Relaxed structures: CuAl with Pt on 3 of 10 Cu sites

The cell and atoms relaxed within their starting symmetry. The learned potential PET-MAD chose the sites of any additives.

The crystal (Al10Cu7Pt3), relaxed in r2SCAN:
{"group": "P-1", "cell": {"a": 6.442, "b": 6.496, "c": 8.173, "alpha": 71.79, "beta": 71.45, "gamma": 64.6}, "sites": [["Al", "2i", 0.0091, 0.2476, 0.1881], ["Al", "2i", 0.0092, 0.2442, 0.6848], ["Al", "2i", 0.4546, 0.8543, 0.4221], ["Al", "2i", 0.4606, 0.8437, 0.9265], ["Al", "2i", 0.4996, 0.4961, 0.2487], ["Cu", "1a", 0, 0, 0], ["Cu", "2i", 0.2292, 0.5641, 0.0556], ["Cu", "2i", 0.2368, 0.5483, 0.5486], ["Cu", "2i", 0.245, 0.2831, 0.3686], ["Pt", "1b", 0, 0, 0.5], ["Pt", "2i", 0.2504, 0.2709, 0.8692]]}
